Relaxed structures from a DFT study of F on O's site in amorphous In-Ga-Zn oxide (In:Ga:Zn = 1:3:6)

They can include metastable forms and reference structures, such as a clean host or a free molecule. Learned potentials proposed many of the starting structures, and made any amorphous part.

A periodic cell (FGa21In7O83Zn42, charge +1), relaxed in r2SCAN:
154
Lattice="12.4726 0 0 0 12.4726 0 0 0 12.4726" pbc="T T T"
O 4.207 8.746 0.011
O 2.666 5.75 0.115
O 7.055 8.583 0.057
Zn 1.908 2.032 0.2
O 11.911 5.668 0.217
Ga 2.507 9.332 0.29
O 5.713 11.487 0.254
Zn 9.582 11.903 0.355
Ga 10.005 6.228 0.512
Zn 12.088 8.81 0.537
O 8.151 0.816 0.57
Ga 8.82 8.932 0.695
O 11.762 10.751 0.665
O 3.484 0.835 0.908
O 11.132 2.434 1.036
O 7.356 3.713 1.274
In 9.075 2.641 1.355
O 4.678 3.65 1.515
Zn 12.064 0.684 1.601
Zn 2.989 4.699 1.639
Zn 6.541 7.333 1.634
O 1.517 3.307 1.722
O 8.626 7.224 1.654
Zn 6.932 12.248 1.667
In 12.021 4.303 1.837
O 9.962 4.848 1.821
O 2.039 9.747 2.025
O 9.128 10.146 2.016
Ga 4.343 1.946 2.114
Zn 2.336 11.682 2.249
O 10.366 12.465 2.199
O 11.609 8.744 2.384
Ga 10.97 10.53 2.377
Ga 6.168 4.321 2.497
O 5.942 1.238 2.596
O 5.287 8.518 2.734
O 1.016 0.437 2.867
O 0.47 6.033 3.002
O 6.363 6.008 3.07
Zn 9.009 6.062 3.158
O 6.728 11.1 3.183
O 3.511 5.232 3.427
Ga 5.202 10.15 3.494
Ga 12.04 7.54 3.603
O 3.715 11.236 3.579
O 3.405 2.029 3.748
In 1.215 2.325 3.662
Zn 4.744 6.93 3.736
Zn 2.289 8.966 3.712
Zn 8.217 9.964 3.713
O 8.586 1.853 3.784
O 11.756 3.355 3.77
Ga 6.75 1.838 4.141
Zn 1.989 6.061 4.222
O 11.031 10.861 4.17
In 9.867 0.13 4.28
O 6.027 3.566 4.267
O 10.623 6.674 4.407
Zn 4.062 3.729 4.543
O 8.586 4.735 4.451
Zn 4.001 0.339 4.638
Zn 9.746 3.205 4.67
O 3.159 7.629 4.735
O 7.994 8.372 4.722
Zn 11.687 5.057 4.871
O 0.634 8.462 4.882
O 8.47 11.349 5.333
O 5.824 0.899 5.459
O 5.458 10 5.46
Zn 12.079 10.027 5.482
In 7.044 5.27 5.615
O 5.729 6.906 5.709
Zn 9.571 7.684 5.667
O 1.311 2.564 5.765
O 0.852 5.555 5.805
Zn 6.668 11.641 5.819
O 10.633 1.076 5.912
Ga 6.589 8.555 5.931
O 10.69 4.005 6.248
O 3.545 4.449 6.233
O 3.296 12.38 6.423
Zn 11.827 2.513 6.499
Zn 3.977 6.79 6.464
O 10.598 9.111 6.532
Zn 1.507 0.578 6.628
Zn 1.126 7.474 6.623
Ga 1.766 4.211 6.723
O 0.412 11.342 6.661
Zn 9.047 10.344 6.85
O 8.63 6.462 6.972
Zn 4.202 10.631 6.958
Zn 4.861 0.868 7.31
O 6.491 4.382 7.37
O 7.597 9.109 7.407
Zn 11.274 12.387 7.374
Zn 9.736 5.018 7.514
Zn 4.693 3.833 7.621
O 2.558 6.676 7.619
F 4.948 8.456 7.658
O 5.801 11.666 7.705
O 0.108 1.351 7.827
O 0.462 8.693 8.058
Zn 1.276 10.572 8.197
Ga 11.135 9.311 8.34
O 4.199 2.165 8.43
Ga 8.216 7.66 8.394
O 10.18 11.078 8.351
O 1.386 3.961 8.493
O 3.185 10.148 8.61
O 9.829 8.192 9.115
Zn 6.38 5.116 9.178
O 10.267 4.638 9.253
Zn 2.732 5.729 9.304
Ga 4.287 8.8 9.358
In 1.206 1.935 9.489
O 6.986 6.924 9.506
Ga 6.073 11.584 9.53
O 1.229 12.143 9.543
O 4.413 4.569 9.628
Zn 12.196 4.637 9.611
O 7.561 0.043 10.005
Zn 0.792 8.139 9.954
Zn 9.296 11.675 10.06
Ga 4.312 2.758 10.188
O 0.859 6.167 10.166
O 3.504 7.422 10.166
O 11.928 9.689 10.184
O 5.637 9.842 10.181
Zn 2.933 11.476 10.175
O 4.563 12.417 10.289
O 7.255 3.866 10.4
O 12.238 2.962 10.58
Ga 9.06 4.271 10.589
Zn 10.143 9.028 10.802
O 2.702 2.273 10.91
O 10.647 0.158 11.137
Zn 7.622 1.607 11.205
In 0.101 11.5 11.307
Zn 7.275 6.841 11.409
O 5.548 2.127 11.522
O 9.386 2.688 11.503
Ga 11.189 1.918 11.636
O 8.926 5.81 11.576
O 9.037 10.35 11.682
O 2.14 10.84 11.814
Zn 4.185 6.784 11.888
Ga 4.76 0.461 12.044
Ga 1.029 6.255 12.031
O 1.163 8.159 12.068
Ga 5.69 9.756 12.082
Zn 6.263 4.071 12.155
O 0.404 0.909 12.283
O 10.361 8.034 12.429
O 5.846 5.998 12.455

A periodic cell (FGa21In7O83Zn42, charge +1), relaxed in HSE06:
154
Lattice="12.4726 0 0 0 12.4726 0 0 0 12.4726" pbc="T T T"
O 4.207 8.771 0.012
O 2.67 5.77 0.132
O 7.06 8.596 0.052
Zn 1.915 2.017 0.184
O 11.924 5.675 0.236
O 5.722 11.502 0.238
Ga 2.505 9.338 0.291
Zn 9.58 11.908 0.36
Ga 10.013 6.233 0.511
O 8.154 0.831 0.562
Zn 12.088 8.818 0.556
Ga 8.823 8.934 0.694
O 11.768 10.76 0.681
O 3.505 0.87 0.884
O 11.121 2.438 1.028
In 9.075 2.661 1.293
O 7.356 3.708 1.28
O 4.686 3.654 1.525
Zn 12.048 0.683 1.606
Zn 2.989 4.688 1.637
O 8.628 7.225 1.642
Zn 6.544 7.337 1.63
O 1.509 3.305 1.713
Zn 6.92 12.266 1.664
In 12.017 4.3 1.835
O 9.968 4.851 1.812
O 2.044 9.731 2.03
O 9.133 10.136 2.019
Ga 4.348 1.951 2.112
O 10.354 12.461 2.212
Zn 2.294 11.652 2.309
O 11.619 8.751 2.402
Ga 10.962 10.53 2.385
Ga 6.172 4.318 2.504
O 5.941 1.245 2.607
O 5.284 8.521 2.737
O 1.006 0.45 2.872
O 0.46 6.029 3.018
O 6.354 6.006 3.055
Zn 9.012 6.061 3.15
O 6.721 11.097 3.173
O 3.501 5.229 3.426
Ga 5.203 10.148 3.496
In 1.219 2.334 3.644
Ga 12.033 7.533 3.61
O 3.72 11.233 3.585
O 3.402 2.029 3.736
Zn 4.742 6.925 3.726
Zn 2.268 8.948 3.722
Zn 8.211 9.971 3.712
O 8.578 1.835 3.837
O 11.77 3.354 3.753
Ga 6.749 1.842 4.149
Zn 1.984 6.052 4.231
O 11.042 10.874 4.171
In 9.864 0.125 4.29
O 6.027 3.566 4.266
O 10.621 6.669 4.407
Zn 4.063 3.731 4.535
O 8.563 4.751 4.454
Zn 4.009 0.344 4.632
Zn 9.713 3.215 4.671
O 3.158 7.618 4.731
O 7.998 8.375 4.72
Zn 11.693 5.046 4.86
O 0.63 8.452 4.888
O 8.471 11.344 5.334
O 5.826 0.897 5.457
O 5.466 9.996 5.459
Zn 12.071 10.023 5.487
In 7.042 5.277 5.628
O 1.304 2.56 5.739
O 5.738 6.906 5.712
Zn 9.567 7.676 5.668
O 0.847 5.547 5.814
Zn 6.667 11.64 5.815
O 10.634 1.045 5.92
Ga 6.597 8.553 5.922
O 10.686 3.987 6.229
O 3.532 4.426 6.23
O 3.302 12.381 6.416
Zn 11.827 2.486 6.461
Zn 3.97 6.814 6.453
O 10.594 9.106 6.535
Zn 1.506 0.563 6.612
Zn 1.108 7.458 6.642
Ga 1.76 4.195 6.717
O 0.419 11.326 6.67
Zn 9.044 10.336 6.852
O 8.643 6.452 6.979
Zn 4.205 10.642 6.966
Zn 4.87 0.865 7.299
O 6.492 4.384 7.365
O 7.601 9.09 7.4
Zn 11.288 12.381 7.385
Zn 9.745 4.994 7.505
Zn 4.689 3.843 7.62
O 2.561 6.675 7.616
F 4.937 8.461 7.667
O 5.805 11.664 7.71
O 0.125 1.348 7.815
O 0.443 8.686 8.071
Zn 1.266 10.565 8.22
Ga 11.124 9.31 8.341
O 4.235 2.165 8.423
Ga 8.224 7.651 8.391
O 10.18 11.071 8.353
O 1.367 3.946 8.477
O 3.182 10.152 8.62
O 9.824 8.2 9.119
Zn 6.386 5.106 9.18
O 10.276 4.649 9.25
Zn 2.748 5.756 9.307
Ga 4.29 8.815 9.364
In 1.189 1.934 9.48
O 7.011 6.908 9.505
Ga 6.068 11.592 9.532
O 4.414 4.564 9.617
Zn 12.209 4.631 9.608
O 1.212 12.144 9.557
O 7.56 0.046 9.994
Zn 0.76 8.133 9.97
Zn 9.296 11.678 10.064
Ga 4.302 2.756 10.172
O 0.868 6.165 10.182
O 3.532 7.429 10.171
O 11.928 9.696 10.19
O 5.637 9.854 10.185
Zn 2.922 11.486 10.181
O 4.559 12.416 10.292
O 7.274 3.866 10.404
O 12.233 2.948 10.57
Ga 9.074 4.28 10.583
Zn 10.153 9.028 10.809
O 2.689 2.273 10.88
O 10.649 0.158 11.144
Zn 7.62 1.621 11.178
In 0.098 11.501 11.32
Zn 7.289 6.844 11.409
O 5.542 2.14 11.502
O 9.398 2.694 11.489
Ga 11.197 1.911 11.635
O 8.943 5.808 11.576
O 9.047 10.352 11.685
O 2.124 10.833 11.81
Zn 4.188 6.801 11.905
Ga 4.771 0.477 12.035
Ga 1.037 6.262 12.043
O 1.161 8.161 12.082
Ga 5.696 9.768 12.082
Zn 6.267 4.08 12.156
O 0.394 0.907 12.291
O 5.856 6.008 12.445
O 10.366 8.037 12.436

A periodic cell (FGa21In7O83Zn42, charge -1), relaxed in r2SCAN:
154
Lattice="12.4726 0 0 0 12.4726 0 0 0 12.4726" pbc="T T T"
O 5.896 6.005 0.028
O 7.045 8.598 0.034
O 2.667 5.786 0.13
Zn 1.913 2.022 0.173
O 11.953 5.703 0.158
O 5.706 11.495 0.217
Zn 9.612 11.895 0.36
O 8.166 0.818 0.505
Ga 10.033 6.247 0.479
Zn 12.086 8.808 0.494
Ga 2.513 9.299 0.516
O 11.707 10.749 0.641
Ga 8.811 8.941 0.675
O 3.513 0.902 0.835
O 11.085 2.461 1.025
In 9.048 2.614 1.348
O 7.39 3.766 1.286
O 4.729 3.659 1.433
Zn 12.037 0.717 1.619
Zn 2.992 4.652 1.585
O 8.603 7.238 1.629
Zn 6.543 7.325 1.642
Zn 6.947 12.266 1.597
O 1.496 3.298 1.69
In 12.03 4.315 1.79
O 10.001 4.914 1.807
O 9.169 10.123 2.012
Ga 4.388 1.954 2.058
Zn 2.326 11.603 2.075
O 10.351 -0.001 2.212
O 11.597 8.707 2.34
O 2.118 9.598 2.291
Ga 10.994 10.508 2.382
O 6.003 1.276 2.54
Ga 6.161 4.348 2.494
O 5.272 8.5 2.678
O 1.041 0.4 2.801
O 0.436 5.96 3.025
O 6.796 11.06 3.037
O 6.325 6.024 3.128
Zn 9.042 6.112 3.15
Ga 5.229 10.179 3.35
O 3.516 5.151 3.361
O 3.857 11.396 3.352
In 1.216 2.283 3.613
Ga 12.055 7.519 3.569
O 3.409 2.051 3.661
O 11.736 3.335 3.729
Zn 8.217 9.929 3.691
O 8.611 1.863 3.761
Zn 4.708 6.943 3.764
Ga 6.77 1.842 4.118
O 6.03 3.557 4.239
Zn 1.996 5.975 4.169
Zn 2.318 9.152 4.213
O 11.115 10.883 4.157
In 9.885 0.117 4.304
O 8.54 4.773 4.411
O 10.628 6.653 4.389
Zn 4.07 3.708 4.523
Zn 3.966 0.373 4.565
Zn 9.742 3.285 4.576
O 8.025 8.311 4.678
O 3.138 7.425 4.765
Zn 11.738 5.046 4.853
O 0.524 8.36 4.918
O 5.595 10.004 5.278
O 8.468 11.316 5.301
O 5.849 0.89 5.42
Zn 12.089 10.002 5.506
In 7.001 5.339 5.584
O 1.217 2.477 5.71
Zn 9.62 7.688 5.662
O 0.906 5.497 5.844
O 5.657 6.949 5.841
Zn 6.668 11.641 5.8
Ga 6.611 8.538 5.874
O 10.573 0.984 6.005
O 2.586 9.685 6.098
O 10.681 3.989 6.2
O 3.507 4.293 6.227
O 3.25 0.061 6.336
Zn 11.757 2.442 6.473
O 10.561 9.149 6.536
Zn 3.748 6.931 6.634
Zn 1.228 7.391 6.589
Zn 4.145 10.581 6.573
Zn 1.436 0.459 6.721
Ga 1.738 4.035 6.672
O 0.298 11.275 6.826
Zn 9.03 10.367 6.875
O 8.653 6.476 6.953
Zn 4.794 0.849 7.263
O 6.547 4.371 7.331
O 7.571 9.108 7.374
Zn 9.744 5.012 7.476
Zn 11.258 12.368 7.528
Zn 4.738 3.828 7.592
O 5.63 11.579 7.63
F 4.743 8.751 7.703
Zn 1.591 10.093 7.691
O 0.084 1.369 7.864
O 0.391 8.457 8.01
Ga 11.183 9.293 8.332
O 4.288 2.15 8.44
Ga 8.235 7.678 8.368
O 10.107 11.058 8.404
O 1.405 3.978 8.466
Zn 2.834 5.837 8.993
Zn 6.376 5.146 9.135
O 9.828 8.218 9.108
O 10.296 4.671 9.223
O 2.61 9.692 9.372
In 1.208 1.983 9.535
O 7.033 6.926 9.491
Ga 4.243 8.787 9.49
Ga 5.96 11.57 9.458
O 4.476 4.555 9.566
Zn 12.252 4.724 9.596
O 1.255 12.339 9.759
O 7.467 0.026 9.931
Zn 1.038 8.359 9.934
O 0.972 6.26 10.075
O 3.811 7.167 10.07
Zn 9.215 11.668 10.076
Ga 4.337 2.79 10.17
O 11.959 9.726 10.158
O 5.638 9.838 10.168
O 4.432 12.316 10.275
O 7.262 3.904 10.385
Zn 2.762 11.368 10.415
O 12.225 3.043 10.593
Ga 9.075 4.295 10.551
Zn 10.183 9.067 10.78
O 2.72 2.424 10.93
O 10.602 0.189 11.121
Zn 7.616 1.605 11.138
In 0.06 11.552 11.318
Zn 7.282 6.85 11.394
O 5.586 2.084 11.461
O 9.37 2.7 11.456
Ga 11.174 1.955 11.616
O 8.942 5.819 11.558
O 9.032 10.358 11.676
Ga 1.071 6.298 11.935
Zn 4.215 6.725 11.895
Ga 4.746 0.451 11.98
O 1.213 8.206 12.092
Ga 5.678 9.763 12.067
Zn 6.298 4.072 12.15
O 0.344 0.968 12.307
O 2.123 10.976 12.283
O 10.351 8.049 12.4
O 4.154 8.759 12.363

A periodic cell (FGa21In7O83Zn42, charge -1), relaxed in HSE06:
154
Lattice="12.4726 0 0 0 12.4726 0 0 0 12.4726" pbc="T T T"
O 5.901 6.018 0.023
O 7.044 8.616 0.027
O 2.67 5.796 0.142
Zn 1.912 2.013 0.154
O 11.969 5.702 0.162
O 5.695 11.507 0.196
Zn 9.617 11.885 0.361
O 8.16 0.807 0.495
Ga 10.043 6.253 0.478
Zn 12.086 8.813 0.51
Ga 2.502 9.335 0.501
Ga 8.809 8.943 0.67
O 11.709 10.756 0.657
O 3.521 0.928 0.817
O 11.061 2.473 1.026
In 9.032 2.583 1.314
O 7.401 3.752 1.296
O 4.741 3.664 1.442
Zn 12.019 0.723 1.627
Zn 2.992 4.645 1.584
O 8.594 7.25 1.619
Zn 6.541 7.333 1.639
Zn 6.919 12.27 1.584
O 1.484 3.299 1.685
In 12.024 4.319 1.788
O 10.02 4.948 1.812
Ga 4.391 1.959 2.048
O 9.175 10.116 2.009
O 10.338 0.001 2.224
Zn 2.279 11.58 2.234
O 2.119 9.611 2.287
O 11.613 8.713 2.359
Ga 10.988 10.504 2.386
O 5.997 1.277 2.545
Ga 6.173 4.344 2.5
O 5.271 8.505 2.689
O 1.012 0.418 2.834
O 0.433 5.957 3.034
O 6.796 11.051 3.019
O 6.317 6.02 3.11
Zn 9.044 6.124 3.145
O 3.503 5.144 3.361
Ga 5.24 10.178 3.36
O 3.874 11.397 3.389
O 3.406 2.051 3.644
In 1.218 2.304 3.602
Ga 12.054 7.51 3.576
O 11.741 3.336 3.714
Zn 8.22 9.937 3.689
O 8.608 1.853 3.776
Zn 4.71 6.937 3.757
Ga 6.773 1.845 4.115
O 6.034 3.554 4.236
Zn 1.994 5.967 4.18
Zn 2.31 9.119 4.223
O 11.121 10.892 4.152
In 9.885 0.112 4.307
O 8.524 4.791 4.412
O 10.631 6.651 4.395
Zn 4.077 3.707 4.511
Zn 3.992 0.402 4.575
Zn 9.715 3.293 4.569
O 8.04 8.316 4.678
Zn 11.736 5.033 4.842
O 3.143 7.411 4.764
O 0.521 8.345 4.929
O 5.622 10.007 5.278
O 8.475 11.315 5.3
O 5.864 0.893 5.418
Zn 12.075 9.993 5.504
In 7.014 5.351 5.602
O 1.204 2.475 5.686
Zn 9.621 7.68 5.67
O 0.899 5.474 5.847
O 5.677 6.953 5.828
Zn 6.682 11.649 5.811
Ga 6.629 8.538 5.867
O 10.563 0.962 6.003
O 2.607 9.704 6.076
O 10.67 3.972 6.186
O 3.496 4.232 6.226
O 3.26 0.072 6.339
Zn 11.75 2.419 6.444
O 10.563 9.144 6.544
Zn 3.758 6.957 6.63
Zn 1.183 7.342 6.612
Zn 4.162 10.594 6.554
Zn 1.434 0.442 6.704
Ga 1.734 4.013 6.672
O 0.304 11.259 6.823
Zn 9.034 10.359 6.877
O 8.669 6.468 6.964
Zn 4.803 0.843 7.266
O 6.553 4.386 7.33
O 7.583 9.091 7.369
Zn 9.752 4.988 7.477
Zn 11.271 12.36 7.527
Zn 4.744 3.839 7.592
O 5.645 11.579 7.634
F 4.755 8.753 7.704
Zn 1.59 10.043 7.655
O 0.092 1.361 7.844
O 0.373 8.445 8.016
Ga 11.178 9.297 8.34
O 4.367 2.155 8.446
O 1.362 3.943 8.45
Ga 8.246 7.67 8.37
O 10.11 11.055 8.405
Zn 2.85 5.881 8.995
Zn 6.377 5.143 9.145
O 9.828 8.225 9.112
O 10.294 4.672 9.23
O 2.612 9.689 9.345
In 1.175 1.984 9.528
O 7.056 6.917 9.495
Ga 4.244 8.799 9.482
Ga 5.958 11.575 9.46
O 4.468 4.562 9.556
Zn 12.258 4.719 9.601
O 1.225 12.362 9.773
O 7.468 0.023 9.924
Zn 1.034 8.371 9.943
O 0.983 6.262 10.085
O 3.836 7.189 10.087
Zn 9.22 11.669 10.079
Ga 4.325 2.799 10.161
O 11.961 9.732 10.16
O 5.627 9.85 10.17
O 4.426 12.314 10.264
O 7.269 3.908 10.397
Zn 2.744 11.378 10.369
O 12.21 3.032 10.594
Ga 9.079 4.295 10.558
Zn 10.2 9.059 10.787
O 2.705 2.421 10.899
O 10.605 0.186 11.133
Zn 7.601 1.609 11.117
In 0.065 11.557 11.334
O 5.573 2.091 11.45
Zn 7.295 6.854 11.399
O 9.366 2.694 11.45
Ga 11.169 1.95 11.623
O 8.955 5.816 11.564
O 9.043 10.35 11.673
Ga 1.08 6.305 11.941
Zn 4.211 6.753 11.918
Ga 4.733 0.461 11.961
O 1.211 8.207 12.107
Ga 5.672 9.772 12.063
Zn 6.303 4.085 12.161
O 2.087 10.96 12.21
O 0.328 0.973 12.327
O 10.356 8.049 12.412
O 4.151 8.784 12.39
